Relaxed crystal structures

W (Pm-3n), relaxed in PBEsol:
{"group": "Pm-3n", "cell": {"a": 5.033}, "sites": [["W", "2a", 0, 0, 0], ["W", "6c", 0.25, 0, 0.5]]}
